Relaxed structures: amorphous SiO2/HfO2 with an oxide layer of 75% Ge and 25% Eu

Each slab has the added oxide between SiO2 below and HfO2 above. Learned potentials melted, quenched and relaxed it. DFT then relaxed only its middle, for up to 12 steps.

A slab (Eu2Ge6Hf24O111Si24), relaxed in r2SCAN:
167
Lattice="10.5 0 0 0 10.5 0 0 0 29" pbc="T T F"
O 4.976 3.59 5.243
O 7.311 4.863 5.294
O 5.118 6.359 5.303
O 5.819 0.955 5.444
O 6.064 8.851 5.355
O 8.697 2.614 5.549
O 8.28 0.032 5.575
O 0.345 1.408 5.621
O 3.318 1.573 5.721
Si 5.746 4.946 5.759
Si 4.845 2.131 5.995
Si 5.002 7.804 6.032
O 3.46 8.271 5.958
Si 6.719 10.214 5.98
Si 9.296 1.217 6.125
Si 8.514 4.124 6.106
O 9.864 5.05 6.052
Si 1.825 1.175 6.299
O 1.703 10.051 6.304
O 1.164 7.209 6.51
Si 2.095 8.552 6.785
Si 0.31 5.913 7.084
O 5.679 4.941 7.392
O 5.481 2.404 7.505
O 1.847 2.175 7.587
O 7.958 3.794 7.603
O 5.318 7.782 7.632
O 6.62 9.999 7.617
O 9.252 0.925 7.754
O 1.253 4.799 7.816
Si 6.4 3.652 8.076
O 9.771 6.56 8.109
O 2.117 8.838 8.383
Si 1.799 3.466 8.565
Si 5.643 9.071 8.566
O 8.858 8.914 8.783
O 4.357 10.012 8.884
Si 8.682 0.029 8.986
O 3.379 3.485 9.155
Si 9.519 7.561 9.368
Si 2.841 9.815 9.472
O 1.854 0.589 9.574
O 6.022 3.768 9.645
O 7.246 0.411 9.706
O 0.93 3.102 9.914
O 6.073 8.361 9.949
O 9.662 0.589 10.195
Si 4.59 3.203 10.236
O 8.504 6.694 10.242
O 0.162 8.125 10.426
O 5.132 1.711 10.738
Ge 1.041 1.592 10.822
O 3.079 9.325 11
Si 6.4 0.752 11.062
O 3.993 3.859 11.602
Si 5.85 8.356 11.583
Si 9.173 0.743 11.797
Si 8.322 6.641 11.843
O 5.829 9.981 11.868
O 7.645 1.274 12.032
Si 10.433 8.453 12.035
O 2.112 0.981 12.135
O 10.272 1.871 12.114
O 7.982 5.086 12.085
O 7.195 7.709 12.228
O 4.644 7.588 12.271
O 9.437 9.729 12.295
Si 2.519 9.94 12.399
O 9.698 7.124 12.595
O 1.326 8.864 12.758
O 6.156 3.57 13.205
Ge 4.399 3.587 13.282
Si 7.524 4.419 13.468
O 0.775 4.106 13.738
O 3.44 9.944 13.781
O 4.053 2.004 13.904
O 8.514 3.191 13.909
O 3.602 4.851 14.181
Eu 3.841 7.449 14.292
O 7.52 5.633 14.514
Ge 10.124 3.209 14.727
O 7.939 10.286 14.791
Si 3.684 0.739 14.89
Ge 1.901 4.902 14.886
Eu 6.907 1.762 14.999
O 1.865 6.608 14.987
O 10.249 1.597 15.314
O 5.062 0.561 15.742
O 8.891 7.603 15.732
O 2.355 0.853 15.776
O 6.012 3.655 15.811
O 5.311 7.705 15.764
O 9.524 4.461 15.962
Ge 8.366 5.925 16.038
Ge 8.246 9.216 16.043
O 1.574 3.801 16.225
Hf 0.714 0.715 16.954
O 7.323 1.722 17.245
O 6.996 5.928 17.23
O 6.976 9.301 17.336
O 9.526 9.659 17.291
O 1.531 9.3 17.428
Hf 5.596 4.19 17.568
O 4.369 5.848 17.604
O 1.475 6.069 17.711
O 9.465 6.069 17.684
Hf 5.513 7.638 17.693
O 4.57 2.397 17.759
O 10.141 2.357 17.811
Hf 0.301 4.336 17.799
O 4.412 9.406 17.768
Hf 5.587 0.608 17.859
Hf 0.425 7.735 17.997
O 1.921 0.959 18.602
O 7.127 4.007 18.916
Hf 8.415 2.215 18.954
Hf 2.899 9.497 19.047
O 1.856 4.012 19.061
Hf 2.991 5.922 19.108
Hf 8.216 9.454 19.148
Hf 3.144 2.474 19.178
Hf 8.085 5.827 19.157
O 7.056 7.595 19.199
O 6.962 0.544 19.366
O 1.797 7.778 19.434
O 9.557 4.228 19.535
O 4.273 7.603 19.508
O 9.6 7.827 19.538
O 4.264 0.649 19.593
O 9.496 0.554 19.593
O 4.323 4.225 19.592
O 3.136 2.415 21.209
O 8.387 2.411 21.208
O 3.138 5.908 21.203
O 8.386 5.913 21.203
O 3.136 9.424 21.201
O 8.384 9.423 21.2
O 0.411 2.413 21.407
O 5.662 2.41 21.397
O 0.408 5.91 21.401
O 5.66 5.906 21.404
O 0.409 9.414 21.397
O 5.658 9.409 21.401
Hf 4.543 0.66 21.689
Hf 9.793 0.663 21.692
Hf 4.543 4.156 21.695
Hf 9.795 4.159 21.695
Hf 4.549 7.658 21.691
Hf 9.796 7.663 21.688
Hf 1.88 2.411 22.795
Hf 7.126 2.407 22.79
Hf 1.881 5.91 22.786
Hf 7.131 5.907 22.789
Hf 1.88 9.415 22.785
Hf 7.131 9.412 22.786
O 0.727 0.66 23.218
O 3.169 0.663 23.163
O 5.976 0.66 23.215
O 8.418 0.659 23.165
O 0.73 4.164 23.221
O 3.171 4.162 23.167
O 5.979 4.155 23.219
O 8.419 4.162 23.163
O 0.734 7.662 23.209
O 3.173 7.664 23.156
O 5.984 7.658 23.215
O 8.423 7.664 23.157

A slab (Eu2Ge6Hf24O111Si24), relaxed in r2SCAN:
167
Lattice="10.5 0 0 0 10.5 0 0 0 30" pbc="T T F"
O 4.485 0.013 5.242
O 4.401 7.62 5.305
O 4.502 2.638 5.789
Si 3.951 9.093 5.841
O 2.312 8.982 5.882
O 3.802 5.15 5.984
Si 5.057 1.201 6.239
O 6.688 1.162 6.404
O 2.048 3.235 6.616
Si 3.596 3.694 6.633
Si 4.222 6.594 6.585
O 0.42 6.954 7.019
Si 1.615 8.083 7.091
O 10.227 4.294 7.242
O 8.996 0.065 7.291
O 5.656 6.439 7.328
O 4.698 9.013 7.305
O 8.428 6.353 7.517
O 2.917 7.122 7.5
Si 7.608 0.792 7.72
Si 0.862 3.185 7.717
O 4.47 0.941 7.756
Si 9.959 5.845 7.758
O 0.477 1.61 7.9
O 0.916 9.347 7.892
Si 10.395 0.1 8.153
O 4.059 3.789 8.18
Si 6.963 6.134 8.22
O 6.933 4.547 8.511
Si 5.059 10.08 8.453
O 8.03 2.126 8.592
O 6.671 10.283 8.619
O 1.39 3.783 9.143
O 10.21 5.62 9.342
Si 7.492 3.356 9.451
O 6.963 7.036 9.567
Si 4.549 3.594 9.746
O 4.117 9.806 9.733
O 10.198 0.106 9.778
O 9.474 8.036 9.981
O 6.02 2.911 10.062
Si 10.487 4.182 10.217
O 8.831 3.71 10.294
O 3.449 2.585 10.403
Si 8.061 7.548 10.634
O 4.613 4.955 10.699
O 3.989 7.406 10.676
O 1.719 8.777 10.835
Si 3.362 8.876 10.807
Ge 10.494 9.217 10.771
O 0.548 2.619 11.038
Si 2.141 2.443 11.308
O 7.401 8.837 11.393
O 0.179 4.946 11.684
Si 4.431 6.235 11.68
O 8.387 6.38 11.708
O 2.213 0.989 12.065
O 3.787 9.395 12.286
O 9.909 9.441 12.43
O 2.26 3.512 12.559
Si 9.625 5.795 12.585
O 3.14 5.99 12.698
O 5.57 6.722 12.758
Ge 8.153 9.27 12.921
Si 3.303 0.255 13.045
O 4.57 1.218 13.298
O 10.444 6.884 13.391
Si 3.001 4.564 13.504
Eu 0.157 2.699 13.568
O 9.03 4.631 13.581
O 7.609 0.199 13.687
O 4.494 4.017 13.764
O 7.641 7.933 13.975
Eu 1.675 7.891 14.055
Si 6.362 6.963 14.19
O 2.533 10.081 14.298
Ge 5.068 2.497 14.386
O 10.143 0.704 14.636
O 6.793 2.688 14.653
O 2.109 4.927 14.805
O 6.761 5.481 14.77
O 1.761 2.206 14.909
Ge 7.982 4.153 14.989
O 9.152 2.839 15.184
Hf 8.307 1.014 15.395
O 5.587 7.381 15.591
Hf 1.339 0.54 15.731
O 2.983 7.212 15.745
O 0.6 8.888 15.758
O 4.423 2.026 15.92
O 5.398 10.004 16.197
Ge 2.92 5.534 16.304
O 4.426 4.692 16.485
O 8.796 9.902 16.561
O 7.854 4.601 16.723
Si 4.503 0.682 16.802
Si 9.847 8.652 16.759
O 9.233 7.168 16.85
Hf 6.125 5.748 16.996
Hf 4.25 8.444 16.987
O 3.064 10.379 17.01
O 8.061 1.723 17.375
O 0.689 0.682 17.638
O 10.095 3.631 17.73
O 1.779 5.462 17.655
O 2.647 2.916 17.872
O 4.515 6.701 18.039
O 2.479 8.219 18.157
O 4.961 1.199 18.253
Ge 1.194 3.793 18.276
O 6.113 4.271 18.429
O 10.183 8.9 18.369
Hf 9.311 0.55 18.502
O 6.985 6.881 18.544
Hf 8.122 3.526 18.551
Hf 4.46 3.181 18.76
O 5.052 9.024 18.784
Hf 8.997 6.876 18.861
Hf 1.748 9.893 19.031
O 7.895 10.083 19.412
Hf 2.221 6.769 19.487
O 0.327 6.158 19.637
O 3.503 4.992 19.737
O 8.591 5.092 19.7
O 9.097 2.219 19.782
Hf 6.077 10.491 19.776
Hf 5.36 7.198 19.932
O 6.285 2.211 19.953
O 1.176 3.557 20.06
O 0.254 0.322 20.163
O 3.075 0.059 20.381
O 1.273 8.402 20.395
O 3.85 2.561 20.553
O 9.008 7.676 20.789
O 6.3 8.637 20.893
O 3.581 7.415 21.007
Hf 10.425 2.433 21.243
Hf 2.79 4.11 21.429
Hf 10.199 5.995 21.634
O 6.077 6.205 21.637
Hf 10.152 9.366 21.627
O 6.278 0.358 21.811
Hf 5.488 2.447 21.783
O 1.733 5.728 21.956
Hf 2.637 0.637 22.191
O 9.827 4.062 22.237
O 9.785 0.894 22.334
Hf 7.499 7.68 22.272
O 1.885 2.565 22.363
O 7.307 2.769 22.529
O 4.519 4.189 22.465
O 1.351 9.692 22.494
O 0.265 7.603 22.742
Hf 2.356 7.761 22.746
O 8.441 9.36 22.89
O 4.353 1.38 23.015
O 8.563 6.102 22.979
Hf 8.075 1.018 23.449
O 3.473 9.494 23.447
Hf 5.393 9.945 23.428
Hf 5.16 5.902 23.488
O 5.958 7.973 23.599
Hf 8.199 4.145 23.663
O 3.406 6.634 23.99
O 6.545 4.904 24.462
O 6.633 0.326 24.619
O 8.797 2.489 24.568

A slab (Eu2Ge6Hf24O111Si24), relaxed in r2SCAN:
167
Lattice="10.5 0 0 0 10.5 0 0 0 29" pbc="T T F"
O 0.985 2.749 5.13
O 1.237 5.369 5.257
O 4.037 5.784 5.328
O 2.121 0.061 5.504
O 10.129 0.573 5.505
O 2.299 7.861 5.482
O 9.185 4.072 5.713
Si 1.067 1.28 5.839
Si 0.334 4.105 5.827
O 6.572 4.59 5.816
Si 2.515 6.272 5.805
O 8.583 8.67 5.809
O 7.373 2.01 5.892
O 6.233 7.219 5.876
Si 5.492 5.781 6.142
Si 7.741 3.559 6.344
O 6.373 9.893 6.349
Si 1.964 9.177 6.379
Si 9.562 9.841 6.418
Si 7.108 8.425 6.508
Si 7.122 0.737 6.907
O 0.416 9.106 6.929
O 8.574 0.166 7.434
O 1.441 1.63 7.408
O 0.587 4.054 7.428
O 2.531 6.176 7.423
O 5.068 5.57 7.702
O 2.905 9.26 7.705
O 7.752 3.458 7.999
O 3.155 3.699 7.973
Si 1.657 3.068 8.145
O 7.347 8.009 8.068
O 6.284 1.317 8.164
Si 3.575 5.255 8.257
Si 7.028 2.476 9.061
Si 2.685 9.282 9.401
Si 7.055 8.18 9.589
O 1.201 3.231 9.681
O 3.45 5.544 9.802
O 2.284 0.287 9.942
O 5.831 7.175 9.928
O 6.812 9.774 9.867
O 8.121 1.595 9.98
O 6.008 3.189 10.057
O 1.623 8.236 10.177
O 4.007 8.819 10.269
O 8.124 7.768 10.758
Si 7.385 0.442 10.855
Si 4.844 7.694 11.088
Si 0.924 3.545 11.251
Si 3.528 5.061 11.345
Si 1.916 0.656 11.536
O 6.12 1.219 11.556
O 4.402 3.791 11.745
O 9.943 4.085 11.695
Si 5.847 2.971 11.752
O 1.998 4.686 11.757
Si 1.331 8.39 11.799
O 1.17 2.052 11.882
O 4.264 6.42 11.929
O 0.887 9.947 11.98
O 7.177 3.869 12.13
Si 7.569 8.439 12.132
O 5.873 8.537 12.148
O 8.077 10.039 12.088
O 0.142 7.409 12.322
O 3.228 0.546 12.426
Si 8.698 3.568 12.653
O 8.867 1.985 12.797
O 2.646 8.081 12.792
O 5.546 2.455 13.35
Eu 5.086 0.186 13.357
O 8.118 7.618 13.41
Ge 9.802 7.628 13.852
O 8.765 4.299 14.151
O 10.18 9.328 14.311
Eu 8.823 0.707 14.457
O 3.241 4.033 14.493
Ge 3.257 8.135 14.453
O 6.916 10.189 14.676
Ge 4.78 3.146 14.781
O 4.859 8.807 14.804
O 2.283 9.428 15.087
O 6.012 4.324 15.239
O 10.451 6.777 15.154
O 3.198 6.666 15.428
Ge 7.72 3.894 15.532
Si 0.766 9.727 15.497
O 0.447 0.813 15.681
O 4.277 1.8 15.778
Ge 2.55 4.999 15.762
O 7.933 2.179 15.933
Ge 6.311 9.07 15.93
O 7.687 7.946 16.093
O 1.009 5.026 16.534
O 0.318 8.924 16.819
O 8.196 4.71 17.012
Hf 0.426 6.925 17.144
O 3.422 4.812 17.283
O 5.512 8.05 17.328
O 6.239 10.378 17.276
O 9.149 0.153 17.609
O 2.424 0.036 17.683
Hf 0.539 1.198 17.712
O 5.786 5.526 17.749
Hf 7.412 6.691 17.67
Hf 3.916 1.58 17.847
O 5.828 2.449 17.805
O 2.262 7.399 17.831
O 2.039 2.557 17.919
Hf 4.133 6.726 17.939
Hf 7.689 1.594 17.967
O 9.734 2.654 18.12
O 9.359 6.436 18.145
Hf 9.192 4.429 18.973
O 7.554 8.242 19.007
Hf 5.846 4.011 19.115
Hf 2.427 4.194 19.053
Hf 2.171 9.105 19.089
Hf 9.27 9.33 19.129
Hf 5.789 9.405 19.06
O 0.381 8.176 19.287
O 4.334 0.33 19.436
O 4.027 2.99 19.368
O 7.633 3.055 19.371
O 4.082 8.244 19.354
O 0.529 0.228 19.511
O 0.614 5.032 19.452
O 7.496 0.25 19.57
O 3.961 5.543 19.585
O 7.487 5.511 19.567
O 2.295 4.331 21.175
O 5.804 4.336 21.171
O 9.302 4.335 21.177
O 2.297 9.579 21.173
O 5.806 9.582 21.171
O 9.307 9.582 21.166
O 2.3 1.603 21.373
O 5.803 1.607 21.363
O 9.301 1.609 21.364
O 2.31 6.856 21.37
O 5.809 6.859 21.361
O 9.312 6.857 21.369
Hf 0.549 0.489 21.656
Hf 4.053 0.491 21.658
Hf 7.554 0.491 21.652
Hf 0.559 5.739 21.663
Hf 4.059 5.742 21.656
Hf 7.559 5.742 21.657
Hf 2.301 3.074 22.758
Hf 5.804 3.076 22.752
Hf 9.301 3.075 22.758
Hf 2.31 8.325 22.758
Hf 5.812 8.324 22.753
Hf 9.312 8.327 22.754
O 0.553 4.364 23.135
O 4.051 4.366 23.124
O 7.55 4.367 23.13
O 0.553 9.613 23.128
O 4.056 9.616 23.126
O 7.563 9.616 23.122
O 0.547 1.922 23.185
O 4.055 1.926 23.183
O 7.551 1.925 23.181
O 0.564 7.172 23.19
O 4.065 7.174 23.185
O 7.559 7.175 23.183

A slab (Eu2Ge6Hf24O111Si24), relaxed in r2SCAN:
167
Lattice="10.5 0 0 0 10.5 0 0 0 29" pbc="T T F"
O 5.09 1.649 5.192
O 2.459 2.173 5.207
O 3.092 10.142 5.175
O 7.808 2.2 5.457
O 2.63 7.328 5.481
Si 3.602 1.123 5.677
O 6.095 4.151 5.718
O 10.441 2.784 5.772
O 9.418 0.23 5.935
Si 6.279 2.517 5.909
O 2.141 4.635 5.865
O 0.182 6.115 5.927
Si 3.26 8.761 6.025
Si 1.507 3.139 6.104
Si 9.194 1.832 6.233
O 4.846 8.746 6.248
Si 1.749 6.162 6.258
O 8.343 5.433 6.364
O 9.32 8.074 6.492
Si 6.777 5.261 6.709
O 6.265 6.781 6.664
O 7.219 9.412 6.787
Si 9.443 6.507 6.863
Si 8.832 9.543 6.888
Si 6.088 8.315 7.154
O 3.617 1.126 7.308
O 6.202 2.205 7.508
O 2.619 8.9 7.502
O 1.699 2.822 7.699
O 8.988 1.961 7.858
O 1.749 6.509 7.865
O 6.53 4.688 8.209
Si 3.077 2.262 8.335
O 4.138 3.494 8.435
O 9.324 9.931 8.386
O 9.465 6.393 8.495
Si 5.746 3.326 8.586
Si 2.61 7.685 8.577
O 5.972 8.357 8.787
O 3.969 6.852 8.891
Si 9.311 0.906 9.066
O 1.329 8.06 9.59
O 0.294 0.959 9.706
Si 10.477 7.098 9.741
O 2.945 1.877 9.899
Si 5.138 7.469 9.865
O 6.094 2.815 10.071
O 8.195 1.173 10.225
O 0.617 5.821 10.565
O 6.037 6.504 10.736
O 9.314 7.615 10.703
O 4.147 8.389 10.766
Si 7.445 2.456 10.909
O 8.357 3.74 11.043
Si 0.9 0.504 11.135
O 2.423 4.16 11.138
O 2.313 10.192 11.073
Eu 8.054 5.897 11.206
Si 2.652 2.582 11.352
Si 3.68 9.606 11.674
O 5.024 0.014 11.818
Si 1.508 5.297 11.783
O 1.264 1.895 11.893
O 10.273 10.151 11.899
O 6.892 1.924 12.418
O 3.748 2.402 12.494
O 7.667 9.554 12.528
O 2.561 6.319 12.593
Ge 6.438 0.246 12.802
O 0.51 4.836 12.965
Si 9.231 9.725 13.037
O 3.277 9.116 13.161
O 8.301 5.261 13.485
O 9.691 8.228 13.584
Eu 5.036 2.681 14.136
O 9.193 0.306 14.219
Ge 2.886 6.464 14.288
O 5.923 0.505 14.497
Hf 9.958 4.553 14.53
O 5.854 4.654 14.473
Si 2.518 9.416 14.53
O 1.343 10.46 14.584
Si 7.232 5.395 14.7
O 4.422 7.099 14.758
O 1.771 7.887 14.79
O 0.171 2.843 15.058
O 7.052 6.982 15.074
Ge 10.436 7.834 15.088
O 2.651 4.983 15.213
Hf 10.436 1.019 15.603
O 10.425 6.182 15.557
O 3.599 9.563 15.66
O 8.133 4.729 15.932
O 4.142 1.901 16.091
Ge 5.606 7.215 16.055
O 9.917 8.996 16.293
Hf 5.073 0.078 16.356
O 8.745 1.606 16.57
Ge 2.756 5.073 16.996
O 5.677 8.646 17.059
O 1.196 1.057 17.416
O 5.884 6.089 17.422
O 2.875 6.748 17.374
O 1.596 3.852 17.571
O 4.061 4.052 17.645
Hf 3.089 2.137 17.852
Hf 7.899 5.338 17.902
O 3.758 0.26 17.996
O 6.336 0.615 18.027
Ge 9.554 8.446 17.995
O 8.16 7.393 18.07
Hf 8.076 1.645 18.27
O 0.532 7.656 18.361
O 7.044 3.448 18.487
O 9.607 4.899 18.565
O 9.346 10.088 18.69
Hf 2.353 7.467 19.198
Hf 5.782 7.477 19.205
Hf 0.579 0.522 19.27
Hf 0.55 3.944 19.345
Hf 5.233 4.261 19.334
O 9.703 2.171 19.359
O 4.541 2.267 19.424
O 4.157 8.655 19.408
Hf 5.042 0.053 19.506
O 4.314 6.024 19.6
O 1.802 2.204 19.747
O 1.665 5.621 19.836
O 6.872 5.698 19.773
O 1.701 9.415 19.834
O 6.627 9.247 19.874
O 0.446 0.502 21.44
O 0.441 3.997 21.441
O 0.443 7.499 21.442
O 5.695 0.497 21.452
O 5.691 3.991 21.454
O 5.692 7.488 21.453
O 2.975 0.496 21.636
O 8.223 0.494 21.646
O 2.971 4.001 21.638
O 2.973 7.499 21.638
O 8.221 7.494 21.649
O 8.218 3.992 21.654
Hf 1.857 2.248 21.919
Hf 7.107 2.242 21.941
Hf 1.856 5.749 21.922
Hf 7.106 5.743 21.94
Hf 1.858 9.249 21.922
Hf 7.11 9.244 21.936
Hf 4.441 0.495 23.033
Hf 9.699 0.495 23.031
Hf 4.44 3.996 23.034
Hf 9.698 3.993 23.032
Hf 4.44 7.495 23.034
Hf 9.697 7.495 23.032
O 0.494 2.248 23.398
O 3.294 2.247 23.449
O 5.737 2.242 23.413
O 0.493 5.746 23.399
O 5.737 5.74 23.413
O 5.736 9.244 23.403
O 0.492 9.25 23.397
O 8.551 2.242 23.466
O 3.294 5.749 23.453
O 8.552 5.746 23.462
O 3.293 9.247 23.456
O 8.55 9.246 23.462

A slab (Eu2Ge6Hf24O111Si24), relaxed in r2SCAN:
167
Lattice="10.5 0 0 0 10.5 0 0 0 29" pbc="T T F"
O 4.387 8.602 5.123
O 2.157 7.042 5.263
O 7.006 9.18 5.288
O 1.742 9.541 5.341
O 4.971 0.527 5.534
O 9.665 8.575 5.551
Si 2.89 8.423 5.699
Si 5.517 9.542 5.84
O 10.315 5.756 5.943
O 5.868 2.868 5.978
O 2.182 4.626 6.003
O 7.888 6.806 6.047
O 10.125 0.453 6.071
O 8.047 4.34 6.147
Si 8.16 8.385 6.122
Si 1.388 6 6.24
Si 0.329 9.527 6.161
O 3.144 2.26 6.286
Si 4.702 1.822 6.445
O 0.4 2.81 6.462
Si 8.85 5.644 6.612
Si 1.938 3.24 6.766
Si 7.188 3.207 6.87
Si 9.874 1.693 7.043
O 8.286 2.009 7.025
O 3.113 8.473 7.316
O 5.635 9.435 7.453
O 8.072 8.752 7.716
O 0.643 9.047 7.699
O 1.496 6.551 7.772
O 4.987 1.571 8.037
O 8.966 5.626 8.235
Si 1.843 8.073 8.24
O 6.578 3.609 8.339
O 1.97 3.516 8.351
O 10.328 1.296 8.527
Si 6.776 9.222 8.58
O 2.351 0.982 9.114
Si 5.414 2.75 9.081
Si 1.196 2.123 9.177
O 4.281 3.869 9.398
O 6.281 7.917 9.454
O 7.171 10.383 9.573
Si 9.241 5.643 9.811
O 2.095 8.529 9.765
Ge 2.796 10.13 10.145
O 9.363 4.115 10.321
O 0.105 6.432 10.298
O 4.429 9.869 10.448
O 5.77 2.162 10.582
O 7.957 6.229 10.578
Si 6.512 6.899 10.648
O 0.838 2.575 10.702
Si 4.068 4.826 10.677
O 2.655 5.581 10.658
O 5.299 5.863 10.77
Si 1.281 6.052 11.376
Si 10.298 3.535 11.513
Eu 6.295 10.159 11.507
O 2.123 0.24 11.675
O 4.194 3.832 11.983
O 6.537 7.8 12.027
Si 5.256 2.621 12.079
O 0.657 4.766 12.181
O 1.704 7.286 12.365
O 4.546 1.239 12.647
O 9.339 2.887 12.65
O 7.727 0.734 12.778
O 6.562 3.041 12.939
Si 3.055 0.548 12.954
Si 7.972 2.211 13.247
Si 2.062 8.33 13.539
O 3.314 9.451 13.478
O 8.764 8.129 13.551
Ge 7.075 7.729 13.741
O 0.742 9.148 13.982
O 2.312 1.377 14.083
O 5.901 8.836 14.331
O 7.107 6.196 14.587
O 2.763 7.499 14.776
O 7.998 2.391 14.929
Ge 9.897 8.425 14.851
O 10.185 0.912 15.356
O 0.133 6.901 15.458
O 2.22 4.947 15.586
Hf 4.318 9.04 15.651
O 4.963 0.35 15.77
O 5.185 4.202 15.834
Hf 1.626 1.104 15.907
Si 9.163 1.894 16.044
Ge 1.765 6.584 15.994
O 9.027 9.084 16.161
O 2.375 9.819 16.201
Hf 6.363 5.922 16.344
Eu 5.958 2.054 16.413
Ge 3.507 4.133 16.421
O 5.023 7.257 16.407
O 3.101 2.459 16.662
O 10.099 3.087 16.654
O 8.064 1.56 17.267
O 2.469 7.178 17.476
O 7.445 7.209 17.649
O 0.865 0.58 17.798
O 7.429 4.732 17.822
O 4.043 9.314 17.946
O 6.894 9.921 18.016
O 3.844 4.723 18.051
O 0.196 5.485 18.128
Hf 8.667 8.84 18.089
Hf 9.31 4.104 18.221
O 0.156 8.4 18.245
Hf 1.952 9.293 18.257
O 5.593 2.31 18.741
Ge 5.494 9.211 18.858
Hf 7.438 1.151 19.329
O 9.243 2.467 19.419
Hf 3.56 6.459 19.368
O 2.188 2.533 19.453
Hf 7.24 6.213 19.47
O 5.488 7.552 19.478
Hf 0.609 1.427 19.559
Hf 3.986 3.33 19.586
Hf 0.187 6.821 19.554
O 8.784 7.611 19.713
O 8.954 10.374 19.68
O 2.087 7.71 19.794
O 5.438 5.024 20.003
O 8.97 5.154 20.002
O 1.847 10.337 19.98
O 2.427 5.024 20.061
O 5.744 10.447 20.058
O 0.329 1.144 21.601
O 3.828 1.139 21.601
O 7.322 1.143 21.604
O 0.321 6.393 21.605
O 3.821 6.394 21.606
O 7.323 6.391 21.605
O 0.322 3.868 21.799
O 3.824 3.866 21.792
O 7.32 3.865 21.796
O 0.318 9.117 21.799
O 3.822 9.114 21.802
O 7.326 9.113 21.793
Hf 2.073 4.983 22.085
Hf 5.571 4.985 22.087
Hf 9.07 4.983 22.087
Hf 2.071 10.23 22.084
Hf 5.575 10.231 22.086
Hf 9.072 10.233 22.084
Hf 0.323 2.395 23.185
Hf 3.825 2.395 23.183
Hf 7.321 2.397 23.187
Hf 0.317 7.645 23.19
Hf 3.819 7.645 23.192
Hf 7.322 7.647 23.189
O 2.076 1.1 23.556
O 5.576 1.102 23.558
O 9.076 1.106 23.552
O 2.076 3.541 23.608
O 5.57 3.546 23.615
O 9.07 3.546 23.614
O 2.07 6.349 23.561
O 5.569 6.353 23.562
O 9.07 6.353 23.56
O 2.066 8.792 23.614
O 5.575 8.794 23.613
O 9.068 8.797 23.62
